Relaxed structures from a DFT study of CHCHCCCH2CHC adsorbed on Ir(111)

They can include metastable forms and reference structures, such as a clean host or a free molecule. Learned potentials proposed many of the starting structures, and made any amorphous part.

A slab (C7H5Ir96), relaxed in rev-vdW-DF2 with the first 64 atoms held:
108
Lattice="10.9144 0 0 -5.4572 9.4522 0 0 0 27.5" pbc="T T F"
Ir 1.364 0.788 6
Ir 4.093 0.788 6
Ir 6.822 0.788 6
Ir 9.55 0.788 6
Ir 0 3.151 6
Ir 2.729 3.151 6
Ir 5.457 3.151 6
Ir 8.186 3.151 6
Ir -1.364 5.514 6
Ir 1.364 5.514 6
Ir 4.093 5.514 6
Ir 6.822 5.514 6
Ir -2.729 7.877 6
Ir 0 7.877 6
Ir 2.729 7.877 6
Ir 5.457 7.877 6
Ir 0 0 8.228
Ir 2.729 0 8.228
Ir 5.457 0 8.228
Ir 8.186 0 8.228
Ir -1.364 2.363 8.228
Ir 1.364 2.363 8.228
Ir 4.093 2.363 8.228
Ir 6.822 2.363 8.228
Ir -2.729 4.726 8.228
Ir 0 4.726 8.228
Ir 2.729 4.726 8.228
Ir 5.457 4.726 8.228
Ir -4.093 7.089 8.228
Ir -1.364 7.089 8.228
Ir 1.364 7.089 8.228
Ir 4.093 7.089 8.228
Ir 0 1.575 10.456
Ir 2.729 1.575 10.456
Ir 5.457 1.575 10.456
Ir 8.186 1.575 10.456
Ir -1.364 3.938 10.456
Ir 1.364 3.938 10.456
Ir 4.093 3.938 10.456
Ir 6.822 3.938 10.456
Ir -2.729 6.301 10.456
Ir 0 6.301 10.456
Ir 2.729 6.301 10.456
Ir 5.457 6.301 10.456
Ir -4.093 8.665 10.456
Ir -1.364 8.665 10.456
Ir 1.364 8.665 10.456
Ir 4.093 8.665 10.456
Ir 1.364 0.788 12.684
Ir 4.093 0.788 12.684
Ir 6.822 0.788 12.684
Ir 9.55 0.788 12.684
Ir 0 3.151 12.684
Ir 2.729 3.151 12.684
Ir 5.457 3.151 12.684
Ir 8.186 3.151 12.684
Ir -1.364 5.514 12.684
Ir 1.364 5.514 12.684
Ir 4.093 5.514 12.684
Ir 6.822 5.514 12.684
Ir -2.729 7.877 12.684
Ir 0 7.877 12.684
Ir 2.729 7.877 12.684
Ir 5.457 7.877 12.684
Ir 5.46 0.004 14.916
Ir 1.357 2.359 14.91
Ir 4.104 2.367 14.923
Ir 6.818 2.361 14.898
Ir 9.533 2.351 14.891
Ir -0.01 4.714 14.897
Ir 2.726 4.743 14.91
Ir 5.46 4.719 14.88
Ir 8.162 4.697 14.922
Ir -4.074 7.083 14.864
Ir -1.369 7.081 14.896
Ir 1.385 7.077 14.906
Ir 4.102 7.091 14.912
Ir -2.742 9.449 14.89
Ir 2.733 9.448 14.917
Ir 5.442 9.442 14.9
Ir -0.012 1.545 17.088
Ir 2.696 1.553 17.077
Ir -1.346 3.934 17.077
Ir 1.34 3.912 17.079
Ir 4.061 3.896 17.101
Ir -2.719 6.291 17.074
Ir -0.028 6.279 17.081
Ir 5.525 6.324 17.063
Ir -4.094 8.649 17.068
Ir -1.395 8.641 17.075
Ir 1.305 8.637 17.056
Ir 5.396 1.507 17.197
Ir 8.245 1.531 17.184
Ir 2.654 6.292 17.242
Ir 4.103 8.638 17.225
Ir 6.812 3.974 17.331
C 6.943 2.271 18.428
C 4.704 5.537 18.694
C 5.249 4.229 18.803
C 3.339 7.64 18.842
C 3.607 6.287 19.27
C 5.914 1.965 19.356
H 2.631 8.185 19.481
C 5.223 3.194 19.904
H 5.961 1.061 19.969
H 3.047 5.879 20.122
H 4.186 2.983 20.219
H 5.777 3.56 20.792

A slab (C7H5Ir96), relaxed in rev-vdW-DF2 with the first 64 atoms held:
108
Lattice="10.9144 0 0 -5.4572 9.4522 0 0 0 27.5" pbc="T T F"
Ir 1.364 0.788 6
Ir 4.093 0.788 6
Ir 6.822 0.788 6
Ir 9.55 0.788 6
Ir 0 3.151 6
Ir 2.729 3.151 6
Ir 5.457 3.151 6
Ir 8.186 3.151 6
Ir -1.364 5.514 6
Ir 1.364 5.514 6
Ir 4.093 5.514 6
Ir 6.822 5.514 6
Ir -2.729 7.877 6
Ir 0 7.877 6
Ir 2.729 7.877 6
Ir 5.457 7.877 6
Ir 0 0 8.228
Ir 2.729 0 8.228
Ir 5.457 0 8.228
Ir 8.186 0 8.228
Ir -1.364 2.363 8.228
Ir 1.364 2.363 8.228
Ir 4.093 2.363 8.228
Ir 6.822 2.363 8.228
Ir -2.729 4.726 8.228
Ir 0 4.726 8.228
Ir 2.729 4.726 8.228
Ir 5.457 4.726 8.228
Ir -4.093 7.089 8.228
Ir -1.364 7.089 8.228
Ir 1.364 7.089 8.228
Ir 4.093 7.089 8.228
Ir 0 1.575 10.456
Ir 2.729 1.575 10.456
Ir 5.457 1.575 10.456
Ir 8.186 1.575 10.456
Ir -1.364 3.938 10.456
Ir 1.364 3.938 10.456
Ir 4.093 3.938 10.456
Ir 6.822 3.938 10.456
Ir -2.729 6.301 10.456
Ir 0 6.301 10.456
Ir 2.729 6.301 10.456
Ir 5.457 6.301 10.456
Ir -4.093 8.665 10.456
Ir -1.364 8.665 10.456
Ir 1.364 8.665 10.456
Ir 4.093 8.665 10.456
Ir 1.364 0.788 12.684
Ir 4.093 0.788 12.684
Ir 6.822 0.788 12.684
Ir 9.55 0.788 12.684
Ir 0 3.151 12.684
Ir 2.729 3.151 12.684
Ir 5.457 3.151 12.684
Ir 8.186 3.151 12.684
Ir -1.364 5.514 12.684
Ir 1.364 5.514 12.684
Ir 4.093 5.514 12.684
Ir 6.822 5.514 12.684
Ir -2.729 7.877 12.684
Ir 0 7.877 12.684
Ir 2.729 7.877 12.684
Ir 5.457 7.877 12.684
Ir -1.356 2.366 14.906
Ir 1.363 2.367 14.897
Ir 4.09 2.361 14.902
Ir 6.827 2.356 14.889
Ir -2.721 4.744 14.9
Ir 0.005 4.743 14.906
Ir 2.726 4.749 14.92
Ir 5.46 4.721 14.896
Ir -4.083 7.092 14.882
Ir -1.363 7.085 14.91
Ir 1.358 7.09 14.928
Ir 4.101 7.092 14.901
Ir -5.448 9.436 14.902
Ir -2.721 9.432 14.9
Ir 0 9.433 14.889
Ir 2.733 9.438 14.896
Ir 0.011 1.577 17.077
Ir 2.731 1.569 17.08
Ir 5.474 1.56 17.075
Ir 8.188 1.59 17.081
Ir -1.367 3.926 17.08
Ir 1.381 3.93 17.078
Ir 4.096 3.901 17.076
Ir 6.828 3.883 17.062
Ir 5.458 6.216 17.088
Ir -1.325 8.688 17.073
Ir 4.099 8.717 17.133
Ir -2.714 6.28 17.201
Ir 2.756 6.281 17.2
Ir -4.082 8.73 17.172
Ir 1.37 8.673 17.18
Ir -0.056 6.266 17.258
C -4.119 7.156 18.393
C 2.153 7.62 18.81
C 3.56 7.698 18.79
C 0.1 6.461 19.244
C 5.787 6.565 19.224
H 6.079 5.651 19.752
C 1.181 7.123 19.758
C 4.572 7.277 19.83
H -0.654 6.029 19.91
H 4.889 8.18 20.386
H 4.095 6.593 20.553
H 1.33 7.271 20.835

A slab (C7H5Ir96), relaxed in rev-vdW-DF2 with the first 64 atoms held:
108
Lattice="10.9144 0 0 -5.4572 9.4522 0 0 0 27.5" pbc="T T F"
Ir 1.364 0.788 6
Ir 4.093 0.788 6
Ir 6.822 0.788 6
Ir 9.55 0.788 6
Ir 0 3.151 6
Ir 2.729 3.151 6
Ir 5.457 3.151 6
Ir 8.186 3.151 6
Ir -1.364 5.514 6
Ir 1.364 5.514 6
Ir 4.093 5.514 6
Ir 6.822 5.514 6
Ir -2.729 7.877 6
Ir 0 7.877 6
Ir 2.729 7.877 6
Ir 5.457 7.877 6
Ir 0 0 8.228
Ir 2.729 0 8.228
Ir 5.457 0 8.228
Ir 8.186 0 8.228
Ir -1.364 2.363 8.228
Ir 1.364 2.363 8.228
Ir 4.093 2.363 8.228
Ir 6.822 2.363 8.228
Ir -2.729 4.726 8.228
Ir 0 4.726 8.228
Ir 2.729 4.726 8.228
Ir 5.457 4.726 8.228
Ir -4.093 7.089 8.228
Ir -1.364 7.089 8.228
Ir 1.364 7.089 8.228
Ir 4.093 7.089 8.228
Ir 0 1.575 10.456
Ir 2.729 1.575 10.456
Ir 5.457 1.575 10.456
Ir 8.186 1.575 10.456
Ir -1.364 3.938 10.456
Ir 1.364 3.938 10.456
Ir 4.093 3.938 10.456
Ir 6.822 3.938 10.456
Ir -2.729 6.301 10.456
Ir 0 6.301 10.456
Ir 2.729 6.301 10.456
Ir 5.457 6.301 10.456
Ir -4.093 8.665 10.456
Ir -1.364 8.665 10.456
Ir 1.364 8.665 10.456
Ir 4.093 8.665 10.456
Ir 1.364 0.788 12.684
Ir 4.093 0.788 12.684
Ir 6.822 0.788 12.684
Ir 9.55 0.788 12.684
Ir 0 3.151 12.684
Ir 2.729 3.151 12.684
Ir 5.457 3.151 12.684
Ir 8.186 3.151 12.684
Ir -1.364 5.514 12.684
Ir 1.364 5.514 12.684
Ir 4.093 5.514 12.684
Ir 6.822 5.514 12.684
Ir -2.729 7.877 12.684
Ir 0 7.877 12.684
Ir 2.729 7.877 12.684
Ir 5.457 7.877 12.684
Ir -1.356 2.366 14.897
Ir 1.37 2.365 14.904
Ir 4.085 2.363 14.903
Ir 6.823 2.36 14.889
Ir -2.728 4.741 14.896
Ir 0.007 4.727 14.884
Ir 5.455 4.726 14.895
Ir 2.725 4.76 14.932
Ir -4.083 7.097 14.881
Ir -1.364 7.092 14.915
Ir 1.356 7.088 14.907
Ir 4.097 7.09 14.907
Ir -5.447 9.435 14.907
Ir -2.717 9.431 14.904
Ir 0.003 9.44 14.907
Ir 2.735 9.439 14.898
Ir 0.011 1.583 17.078
Ir 2.739 1.557 17.081
Ir 5.445 1.605 17.077
Ir 8.202 1.611 17.072
Ir -1.361 3.942 17.076
Ir 1.359 3.945 17.076
Ir 4.076 3.917 17.081
Ir 6.826 3.887 17.062
Ir 5.45 6.216 17.094
Ir 4.108 8.728 17.14
Ir 1.384 8.761 17.131
Ir -2.746 6.27 17.184
Ir -0.077 6.264 17.169
Ir -4.088 8.73 17.171
Ir -1.3 8.661 17.221
Ir 2.721 6.271 17.269
C -4.123 7.158 18.394
C -0.324 7.517 18.776
C 2.191 7.601 18.766
C 3.59 7.683 18.794
C 5.8 6.559 19.235
C 0.95 8.125 19.21
H -1.07 7.302 19.554
H 6.102 5.645 19.758
C 4.587 7.266 19.845
H 0.951 8.89 19.997
H 4.9 8.168 20.403
H 4.106 6.58 20.562

A slab (C7H5Ir96), relaxed in rev-vdW-DF2 with the first 64 atoms held:
108
Lattice="10.9144 0 0 -5.4572 9.4522 0 0 0 27.5" pbc="T T F"
Ir 1.364 0.788 6
Ir 4.093 0.788 6
Ir 6.822 0.788 6
Ir 9.55 0.788 6
Ir 0 3.151 6
Ir 2.729 3.151 6
Ir 5.457 3.151 6
Ir 8.186 3.151 6
Ir -1.364 5.514 6
Ir 1.364 5.514 6
Ir 4.093 5.514 6
Ir 6.822 5.514 6
Ir -2.729 7.877 6
Ir 0 7.877 6
Ir 2.729 7.877 6
Ir 5.457 7.877 6
Ir 0 0 8.228
Ir 2.729 0 8.228
Ir 5.457 0 8.228
Ir 8.186 0 8.228
Ir -1.364 2.363 8.228
Ir 1.364 2.363 8.228
Ir 4.093 2.363 8.228
Ir 6.822 2.363 8.228
Ir -2.729 4.726 8.228
Ir 0 4.726 8.228
Ir 2.729 4.726 8.228
Ir 5.457 4.726 8.228
Ir -4.093 7.089 8.228
Ir -1.364 7.089 8.228
Ir 1.364 7.089 8.228
Ir 4.093 7.089 8.228
Ir 0 1.575 10.456
Ir 2.729 1.575 10.456
Ir 5.457 1.575 10.456
Ir 8.186 1.575 10.456
Ir -1.364 3.938 10.456
Ir 1.364 3.938 10.456
Ir 4.093 3.938 10.456
Ir 6.822 3.938 10.456
Ir -2.729 6.301 10.456
Ir 0 6.301 10.456
Ir 2.729 6.301 10.456
Ir 5.457 6.301 10.456
Ir -4.093 8.665 10.456
Ir -1.364 8.665 10.456
Ir 1.364 8.665 10.456
Ir 4.093 8.665 10.456
Ir 1.364 0.788 12.684
Ir 4.093 0.788 12.684
Ir 6.822 0.788 12.684
Ir 9.55 0.788 12.684
Ir 0 3.151 12.684
Ir 2.729 3.151 12.684
Ir 5.457 3.151 12.684
Ir 8.186 3.151 12.684
Ir -1.364 5.514 12.684
Ir 1.364 5.514 12.684
Ir 4.093 5.514 12.684
Ir 6.822 5.514 12.684
Ir -2.729 7.877 12.684
Ir 0 7.877 12.684
Ir 2.729 7.877 12.684
Ir 5.457 7.877 12.684
Ir 5.466 0.019 14.883
Ir 8.186 0.009 14.895
Ir 1.375 2.356 14.897
Ir 4.097 2.361 14.909
Ir 6.812 2.364 14.906
Ir 9.546 2.366 14.912
Ir -2.729 4.733 14.892
Ir -0.001 4.722 14.899
Ir 2.741 4.711 14.92
Ir 5.468 4.712 14.908
Ir -4.086 7.082 14.906
Ir -1.385 7.081 14.897
Ir 1.359 7.085 14.9
Ir 4.096 7.082 14.881
Ir -5.43 9.439 14.927
Ir -2.721 9.442 14.893
Ir 8.216 1.548 17.088
Ir -0.005 1.586 17.071
Ir 2.695 1.58 17.127
Ir 1.348 3.927 17.077
Ir -1.383 3.957 17.078
Ir 0.011 6.276 17.082
Ir 2.714 6.309 17.072
Ir 5.401 6.311 17.054
Ir -1.225 8.603 17.065
Ir 1.406 8.666 17.078
Ir 4.075 8.662 17.077
Ir 6.874 3.945 17.165
Ir 4.016 3.997 17.231
Ir -2.708 6.303 17.211
Ir -4.186 8.652 17.252
Ir 5.463 1.529 17.353
C 5.591 3.236 18.447
C -2.077 9.423 18.669
C 3.936 1.263 18.811
C -3.458 7.325 18.822
C -3.185 8.676 19.239
C 4.56 3.532 19.37
H 6.745 6.785 19.463
C 3.886 2.292 19.916
H 4.597 4.435 19.987
H -3.736 9.092 20.094
H 2.847 2.481 20.235
H 4.45 1.933 20.801

A slab (C7H5Ir96), relaxed in rev-vdW-DF2 with the first 64 atoms held:
108
Lattice="10.9144 0 0 -5.4572 9.4522 0 0 0 27.5" pbc="T T F"
Ir 1.364 0.788 6
Ir 4.093 0.788 6
Ir 6.822 0.788 6
Ir 9.55 0.788 6
Ir 0 3.151 6
Ir 2.729 3.151 6
Ir 5.457 3.151 6
Ir 8.186 3.151 6
Ir -1.364 5.514 6
Ir 1.364 5.514 6
Ir 4.093 5.514 6
Ir 6.822 5.514 6
Ir -2.729 7.877 6
Ir 0 7.877 6
Ir 2.729 7.877 6
Ir 5.457 7.877 6
Ir 0 0 8.228
Ir 2.729 0 8.228
Ir 5.457 0 8.228
Ir 8.186 0 8.228
Ir -1.364 2.363 8.228
Ir 1.364 2.363 8.228
Ir 4.093 2.363 8.228
Ir 6.822 2.363 8.228
Ir -2.729 4.726 8.228
Ir 0 4.726 8.228
Ir 2.729 4.726 8.228
Ir 5.457 4.726 8.228
Ir -4.093 7.089 8.228
Ir -1.364 7.089 8.228
Ir 1.364 7.089 8.228
Ir 4.093 7.089 8.228
Ir 0 1.575 10.456
Ir 2.729 1.575 10.456
Ir 5.457 1.575 10.456
Ir 8.186 1.575 10.456
Ir -1.364 3.938 10.456
Ir 1.364 3.938 10.456
Ir 4.093 3.938 10.456
Ir 6.822 3.938 10.456
Ir -2.729 6.301 10.456
Ir 0 6.301 10.456
Ir 2.729 6.301 10.456
Ir 5.457 6.301 10.456
Ir -4.093 8.665 10.456
Ir -1.364 8.665 10.456
Ir 1.364 8.665 10.456
Ir 4.093 8.665 10.456
Ir 1.364 0.788 12.684
Ir 4.093 0.788 12.684
Ir 6.822 0.788 12.684
Ir 9.55 0.788 12.684
Ir 0 3.151 12.684
Ir 2.729 3.151 12.684
Ir 5.457 3.151 12.684
Ir 8.186 3.151 12.684
Ir -1.364 5.514 12.684
Ir 1.364 5.514 12.684
Ir 4.093 5.514 12.684
Ir 6.822 5.514 12.684
Ir -2.729 7.877 12.684
Ir 0 7.877 12.684
Ir 2.729 7.877 12.684
Ir 5.457 7.877 12.684
Ir -1.362 2.372 14.897
Ir 1.376 2.353 14.89
Ir 4.1 2.354 14.89
Ir 6.829 2.367 14.91
Ir -2.721 4.736 14.893
Ir -0.006 4.733 14.893
Ir 2.74 4.723 14.899
Ir 5.484 4.733 14.928
Ir -4.09 7.089 14.898
Ir -1.379 7.082 14.945
Ir 1.358 7.082 14.897
Ir 4.106 7.087 14.886
Ir -5.454 9.447 14.893
Ir -2.715 9.427 14.914
Ir -0.004 9.444 14.902
Ir 2.736 9.45 14.893
Ir 8.205 1.522 17.066
Ir 0.028 1.564 17.073
Ir 2.74 1.59 17.078
Ir 5.464 1.564 17.064
Ir 1.386 3.931 17.083
Ir 4.08 3.916 17.081
Ir 0.06 6.301 17.082
Ir 2.747 6.29 17.076
Ir -4.095 8.695 17.133
Ir 1.392 8.653 17.074
Ir 4.092 8.663 17.067
Ir -1.264 3.873 17.158
Ir 6.785 3.863 17.168
Ir 5.401 6.301 17.175
Ir -1.292 8.685 17.247
Ir -2.728 6.318 17.287
C -2.578 4.612 18.385
C 6.528 6.494 18.849
C -3.632 7.681 18.844
C -1.538 8.769 19.242
C 7.316 4.244 19.307
C -2.679 8.246 19.778
H 7.41 3.321 19.889
C 6.57 5.413 19.907
H -0.759 9.187 19.888
H 5.548 5.129 20.201
H 7.101 5.768 20.812
H -2.879 8.227 20.856
